Relaxed structures from a DFT study of the etch step (*Si)GeHCl2 + HF(g) → *SiH + GeHCl2F(g) (HF breaking the last Ge-Si back bond) on Si(111), with one H on each top Si atom

They can include metastable forms, forms that only their symmetry keeps from distorting, and reference structures, such as a clean host or a free molecule. Many lattices were held, and may come from another functional. Learned potentials proposed many of the starting structures, and made any amorphous part.

A slab (2 Cl, 1 F, 1 Ge, 19 H and 54 Si atoms), relaxed in r2SCAN+rVV10 with the first 27 atoms held:
77
Lattice="11.531 0 0 -5.7655 9.9861 0 0 0 27.5" pbc="T T F"
H 1.922 1.11 6
H 5.765 1.11 6
H 9.609 1.11 6
H 0 4.438 6
H 3.844 4.438 6
H 7.687 4.438 6
H -1.922 7.767 6
H 1.922 7.767 6
H 5.766 7.767 6
Si 1.922 1.11 7.496
Si 5.765 1.11 7.496
Si 9.609 1.11 7.496
Si 0 4.438 7.496
Si 3.844 4.438 7.496
Si 7.687 4.438 7.496
Si -1.922 7.767 7.496
Si 1.922 7.767 7.496
Si 5.766 7.767 7.496
Si 0 0 8.28
Si 3.844 0 8.28
Si 7.687 0 8.28
Si -1.922 3.329 8.28
Si 1.922 3.329 8.28
Si 5.766 3.329 8.28
Si -3.844 6.657 8.28
Si 0 6.657 8.28
Si 3.844 6.657 8.28
Si 0 0 10.626
Si 3.844 0.001 10.622
Si 7.687 0 10.624
Si 1.923 3.327 10.63
Si 5.769 3.333 10.633
Si 9.608 3.327 10.628
Si -0.002 6.651 10.623
Si 3.848 6.657 10.632
Si 7.686 6.656 10.631
Si 0 2.218 11.413
Si 3.849 2.219 11.414
Si 7.689 2.217 11.417
Si -1.923 5.545 11.415
Si 1.925 5.547 11.413
Si 5.767 5.549 11.44
Si -3.841 8.878 11.406
Si -0.001 8.87 11.39
Si 3.842 8.878 11.41
Si -0.007 8.864 13.727
Si 0.001 2.218 13.764
Si 3.855 2.197 13.77
Si 7.689 2.217 13.766
Si -1.926 5.548 13.764
Si 1.911 5.557 13.768
Si 5.794 5.564 13.808
Si -3.834 8.877 13.75
Si 3.842 8.88 13.757
Si 1.921 1.105 14.524
Si 5.781 1.079 14.517
Si 9.611 1.108 14.526
Si -0.006 4.435 14.527
Si 3.849 4.437 14.485
Si -1.919 7.765 14.525
Si 1.914 7.781 14.518
Si 5.771 7.8 14.531
Si 7.706 4.425 14.557
H 5.785 1.007 16.004
H 1.925 1.099 16.02
H 9.613 1.103 16.02
H -0.006 4.438 16.022
H 7.742 4.414 16.045
H -1.907 7.779 16.018
H 1.873 7.804 16.009
H 5.789 7.88 16.015
Ge 3.691 4.345 16.868
H 2.414 3.808 17.517
Cl 3.912 6.345 17.747
F 7.069 6.396 17.708
Cl 5.316 3.242 17.762
H 6.146 6.334 17.835

A slab (2 Cl, 1 F, 1 Ge, 19 H and 54 Si atoms), relaxed in r2SCAN+rVV10 with the first 27 atoms held:
77
Lattice="11.531 0 0 -5.7655 9.9861 0 0 0 27.5" pbc="T T F"
H 1.922 1.11 6
H 5.765 1.11 6
H 9.609 1.11 6
H 0 4.438 6
H 3.844 4.438 6
H 7.687 4.438 6
H -1.922 7.767 6
H 1.922 7.767 6
H 5.766 7.767 6
Si 1.922 1.11 7.496
Si 5.765 1.11 7.496
Si 9.609 1.11 7.496
Si 0 4.438 7.496
Si 3.844 4.438 7.496
Si 7.687 4.438 7.496
Si -1.922 7.767 7.496
Si 1.922 7.767 7.496
Si 5.766 7.767 7.496
Si 0 0 8.28
Si 3.844 0 8.28
Si 7.687 0 8.28
Si -1.922 3.329 8.28
Si 1.922 3.329 8.28
Si 5.766 3.329 8.28
Si -3.844 6.657 8.28
Si 0 6.657 8.28
Si 3.844 6.657 8.28
Si 0 -0.001 10.626
Si 3.844 0.002 10.629
Si 7.688 0.001 10.628
Si 1.924 3.327 10.63
Si 5.766 3.327 10.632
Si 9.608 3.327 10.628
Si -0.001 6.657 10.623
Si 3.846 6.656 10.628
Si 7.686 6.655 10.628
Si 0 2.218 11.411
Si 3.846 2.218 11.427
Si 7.687 2.218 11.422
Si -1.921 5.547 11.409
Si 1.921 5.548 11.404
Si 5.766 5.545 11.422
Si -3.843 8.875 11.41
Si 0.001 8.875 11.405
Si 3.844 8.875 11.412
Si -0.006 2.221 13.76
Si 3.845 2.217 13.786
Si 7.688 2.221 13.776
Si -1.924 5.544 13.756
Si 1.917 5.549 13.751
Si 5.771 5.545 13.775
Si -3.844 8.869 13.759
Si 0 8.87 13.751
Si 3.844 8.875 13.763
Si 1.912 1.102 14.516
Si 5.772 1.094 14.525
Si 9.609 1.106 14.528
Si 0 4.44 14.521
Si 3.837 4.448 14.521
Si 7.694 4.439 14.54
Si -1.919 7.762 14.519
Si 1.921 7.765 14.52
Si 5.765 7.766 14.526
H 5.788 1.039 16.02
H 1.888 1.087 16.014
H 9.617 1.104 16.023
H 0.007 4.441 16.016
H 3.797 4.49 16.015
H 7.726 4.458 16.03
H -1.916 7.765 16.014
H 1.915 7.762 16.014
H 5.769 7.774 16.021
H 3.563 2.044 17.255
F 5.852 3.381 17.465
Ge 4.491 2.681 18.267
Cl 3.57 4.262 19.332
Cl 5.299 1.272 19.627

A slab (2 Cl, 1 F, 1 Ge, 19 H and 54 Si atoms), relaxed in r2SCAN+rVV10 with the first 27 atoms held:
77
Lattice="11.531 0 0 -5.7655 9.9861 0 0 0 27.5" pbc="T T F"
H 1.922 1.11 6
H 5.765 1.11 6
H 9.609 1.11 6
H 0 4.438 6
H 3.844 4.438 6
H 7.687 4.438 6
H -1.922 7.767 6
H 1.922 7.767 6
H 5.766 7.767 6
Si 1.922 1.11 7.496
Si 5.765 1.11 7.496
Si 9.609 1.11 7.496
Si 0 4.438 7.496
Si 3.844 4.438 7.496
Si 7.687 4.438 7.496
Si -1.922 7.767 7.496
Si 1.922 7.767 7.496
Si 5.766 7.767 7.496
Si 0 0 8.28
Si 3.844 0 8.28
Si 7.687 0 8.28
Si -1.922 3.329 8.28
Si 1.922 3.329 8.28
Si 5.766 3.329 8.28
Si -3.844 6.657 8.28
Si 0 6.657 8.28
Si 3.844 6.657 8.28
Si 0 0.001 10.626
Si 3.843 0 10.63
Si 7.687 -0.001 10.625
Si -1.921 3.326 10.627
Si 1.922 3.325 10.632
Si 5.765 3.326 10.633
Si -3.846 6.659 10.623
Si 0.003 6.659 10.622
Si 3.846 6.655 10.63
Si 0 2.218 11.42
Si 3.844 2.219 11.43
Si 7.689 2.216 11.414
Si 1.923 5.545 11.413
Si 5.769 5.546 11.42
Si -1.921 5.551 11.389
Si -3.845 8.875 11.411
Si 0.001 8.876 11.407
Si 3.844 8.876 11.409
Si -1.921 5.556 13.725
Si -0.001 2.218 13.773
Si 3.843 2.194 13.793
Si 7.689 2.216 13.763
Si 1.904 5.552 13.768
Si 5.789 5.559 13.778
Si -3.843 8.873 13.758
Si -0.007 8.872 13.754
Si 3.844 8.876 13.757
Si 1.91 1.095 14.543
Si 5.779 1.094 14.536
Si 9.608 1.105 14.526
Si -0.023 4.441 14.52
Si 3.848 4.44 14.483
Si 7.716 4.434 14.517
Si -1.925 7.761 14.522
Si 1.92 7.774 14.521
Si 5.764 7.78 14.536
H 1.908 1.058 16.034
H 5.787 1.056 16.027
H 9.604 1.098 16.021
H 7.792 4.438 16.003
H -0.081 4.477 16.008
H -1.92 7.747 16.014
H 1.918 7.775 16.017
H 5.754 7.799 16.027
Ge 3.829 4.646 16.862
H 3.89 6.04 17.49
Cl 5.546 3.609 17.762
Cl 2.127 3.665 17.753
F 7.021 6.319 17.816
H 6.684 5.452 17.914

A slab (2 Cl, 1 F, 1 Ge, 19 H and 54 Si atoms), relaxed in r2SCAN+rVV10 with the first 27 atoms held:
77
Lattice="11.531 0 0 -5.7655 9.9861 0 0 0 27.5" pbc="T T F"
H 1.922 1.11 6
H 5.765 1.11 6
H 9.609 1.11 6
H 0 4.438 6
H 3.844 4.438 6
H 7.687 4.438 6
H -1.922 7.767 6
H 1.922 7.767 6
H 5.766 7.767 6
Si 1.922 1.11 7.496
Si 5.765 1.11 7.496
Si 9.609 1.11 7.496
Si 0 4.438 7.496
Si 3.844 4.438 7.496
Si 7.687 4.438 7.496
Si -1.922 7.767 7.496
Si 1.922 7.767 7.496
Si 5.766 7.767 7.496
Si 0 0 8.28
Si 3.844 0 8.28
Si 7.687 0 8.28
Si -1.922 3.329 8.28
Si 1.922 3.329 8.28
Si 5.766 3.329 8.28
Si -3.844 6.657 8.28
Si 0 6.657 8.28
Si 3.844 6.657 8.28
Si -1.92 3.333 10.625
Si 1.921 3.33 10.63
Si 5.767 3.331 10.629
Si 0.002 6.652 10.631
Si 3.842 6.651 10.634
Si 7.684 6.661 10.631
Si -5.761 9.983 10.626
Si -1.923 9.98 10.627
Si 1.926 9.984 10.616
Si -0.001 2.216 11.406
Si 3.845 2.216 11.404
Si 7.691 2.215 11.394
Si 1.923 5.543 11.44
Si 5.766 5.548 11.433
Si -1.928 5.552 11.415
Si -3.842 8.876 11.432
Si 0.008 8.876 11.394
Si 3.844 8.875 11.4
Si 7.695 2.213 13.733
Si 0.006 8.874 13.733
Si 3.842 8.874 13.742
Si -0.006 2.217 13.752
Si 3.849 2.205 13.754
Si 1.9 5.549 13.807
Si -1.929 5.562 13.764
Si 5.79 5.559 13.799
Si -3.833 8.876 13.791
Si 1.917 1.118 14.527
Si 5.783 1.101 14.505
Si 9.608 1.102 14.511
Si -0.034 4.426 14.528
Si 3.853 4.435 14.5
Si 7.706 4.412 14.527
Si -1.896 7.779 14.538
Si 1.924 7.78 14.531
Si 5.757 7.79 14.54
H 1.92 1.145 16.023
H 5.795 1.096 16
H 9.6 1.104 16.005
H 7.718 4.314 16.014
H -0.107 4.401 16.013
H -1.789 7.827 16.019
H 1.923 7.812 16.024
H 5.68 7.84 16.026
Ge 3.865 4.13 16.887
F -3.68 6.712 16.983
H 7.073 6.25 17.229
H 4.119 2.713 17.409
Cl 2.023 4.763 17.81
Cl 5.347 5.317 17.998

A slab (2 Cl, 1 F, 1 Ge, 19 H and 54 Si atoms), relaxed in r2SCAN+rVV10 with the first 27 atoms held:
77
Lattice="11.531 0 0 -5.7655 9.9861 0 0 0 27.5" pbc="T T F"
H 1.922 1.11 6
H 5.765 1.11 6
H 9.609 1.11 6
H 0 4.438 6
H 3.844 4.438 6
H 7.687 4.438 6
H -1.922 7.767 6
H 1.922 7.767 6
H 5.766 7.767 6
Si 1.922 1.11 7.496
Si 5.765 1.11 7.496
Si 9.609 1.11 7.496
Si 0 4.438 7.496
Si 3.844 4.438 7.496
Si 7.687 4.438 7.496
Si -1.922 7.767 7.496
Si 1.922 7.767 7.496
Si 5.766 7.767 7.496
Si 0 0 8.28
Si 3.844 0 8.28
Si 7.687 0 8.28
Si -1.922 3.329 8.28
Si 1.922 3.329 8.28
Si 5.766 3.329 8.28
Si -3.844 6.657 8.28
Si 0 6.657 8.28
Si 3.844 6.657 8.28
Si 0.003 0 10.625
Si 3.839 0.001 10.628
Si -1.92 3.33 10.626
Si 1.925 3.329 10.634
Si 5.764 3.327 10.63
Si -3.839 6.66 10.628
Si -0.001 6.65 10.629
Si 3.841 6.656 10.63
Si 1.92 9.984 10.62
Si 0.001 2.218 11.41
Si 3.845 2.217 11.43
Si 7.69 2.216 11.399
Si -1.924 5.546 11.424
Si 1.923 5.546 11.432
Si 5.769 5.549 11.405
Si -3.844 8.875 11.424
Si -0.003 8.873 11.392
Si 3.844 8.879 11.399
Si 7.691 2.21 13.741
Si -0.008 8.87 13.729
Si 3.839 8.882 13.741
Si 0.002 2.219 13.757
Si 3.848 2.193 13.793
Si -1.924 5.55 13.779
Si 1.904 5.562 13.795
Si 5.78 5.555 13.756
Si -3.841 8.872 13.778
Si 1.908 1.103 14.543
Si 5.789 1.086 14.519
Si 9.612 1.109 14.514
Si -0.01 4.427 14.544
Si 3.849 4.437 14.483
Si 7.689 4.419 14.521
Si -1.913 7.77 14.539
Si 1.916 7.795 14.518
Si 5.751 7.776 14.521
H 5.838 1.046 16.007
H 1.884 1.1 16.035
H 9.604 1.104 16.009
H -0.025 4.406 16.036
H 7.673 4.369 16.014
H -1.865 7.798 16.028
H 5.701 7.786 16.014
H 1.906 7.859 16.007
Ge 4.033 4.543 16.873
H 5.281 5.259 17.431
F -3.815 6.675 17.433
H 6.929 6.198 17.544
Cl 4.085 2.596 17.805
Cl 2.38 5.574 17.801

A slab (2 Cl, 1 F, 1 Ge, 19 H and 54 Si atoms), relaxed in r2SCAN+rVV10 with the first 27 atoms held:
77
Lattice="11.531 0 0 -5.7655 9.9861 0 0 0 27.5" pbc="T T F"
H 1.922 1.11 6
H 5.765 1.11 6
H 9.609 1.11 6
H 0 4.438 6
H 3.844 4.438 6
H 7.687 4.438 6
H -1.922 7.767 6
H 1.922 7.767 6
H 5.766 7.767 6
Si 1.922 1.11 7.496
Si 5.765 1.11 7.496
Si 9.609 1.11 7.496
Si 0 4.438 7.496
Si 3.844 4.438 7.496
Si 7.687 4.438 7.496
Si -1.922 7.767 7.496
Si 1.922 7.767 7.496
Si 5.766 7.767 7.496
Si 0 0 8.28
Si 3.844 0 8.28
Si 7.687 0 8.28
Si -1.922 3.329 8.28
Si 1.922 3.329 8.28
Si 5.766 3.329 8.28
Si -3.844 6.657 8.28
Si 0 6.657 8.28
Si 3.844 6.657 8.28
Si 3.839 0 10.623
Si -1.922 3.327 10.627
Si 1.922 3.329 10.63
Si 5.768 3.331 10.633
Si -3.844 6.657 10.631
Si 0.003 6.655 10.623
Si 3.85 6.657 10.633
Si 1.921 9.984 10.624
Si 5.764 9.985 10.626
Si 0.001 2.217 11.414
Si 3.846 2.218 11.411
Si 7.688 2.215 11.412
Si -1.917 5.547 11.405
Si 1.927 5.549 11.415
Si 5.769 5.547 11.438
Si -3.845 8.876 11.414
Si -0.005 8.875 11.393
Si 3.843 8.877 11.414
Si -1.915 5.552 13.75
Si -0.015 8.872 13.731
Si 0 2.217 13.765
Si 3.848 2.199 13.765
Si 7.69 2.212 13.76
Si 1.913 5.564 13.772
Si 5.796 5.562 13.806
Si -3.844 8.87 13.762
Si 3.843 8.876 13.762
Si 1.918 1.101 14.526
Si 5.774 1.091 14.52
Si 9.61 1.105 14.526
Si -0.002 4.436 14.524
Si 3.85 4.436 14.485
Si 7.721 4.423 14.531
Si -1.923 7.764 14.528
Si 1.906 7.791 14.517
Si 5.763 7.788 14.553
H 5.77 1.046 16.011
H 1.922 1.095 16.022
H 9.606 1.106 16.02
H -0.007 4.441 16.019
H 7.803 4.401 16.015
H -1.91 7.765 16.02
H 1.85 7.831 16.004
H 5.77 7.826 16.04
Ge 3.699 4.329 16.866
H 2.618 3.462 17.514
F 7.16 6.303 17.656
Cl 5.561 3.571 17.751
H 6.662 5.524 17.791
Cl 3.511 6.281 17.767
